Relaxed crystal structures

La2AlGe (Amm2), relaxed in r2SCAN:
{"group": "Amm2", "cell": {"a": 4.206, "b": 4.62, "c": 11.615}, "sites": [["La", "2a", 0, 0, 0], ["La", "2b", 0.5, 0, 0.2848], ["Al", "2a", 0, 0, 0.7074], ["Ge", "2b", 0.5, 0, 0.5719]]}

ScAl2Ge (I4/mmm), relaxed in r2SCAN:
{"group": "I4/mmm", "cell": {"a": 3.877, "c": 9.22}, "sites": [["Sc", "2a", 0, 0, 0], ["Al", "4d", 0, 0.5, 0.25], ["Ge", "2b", 0, 0, 0.5]]}

LiPt2Ge (Cmcm), relaxed in r2SCAN:
{"group": "Cmcm", "cell": {"a": 2.926, "b": 10.82, "c": 7.354}, "sites": [["Li", "4c", 0, 0.0265, 0.25], ["Pt", "8f", 0, 0.375, 0.0416], ["Ge", "4c", 0, 0.7458, 0.25]]}
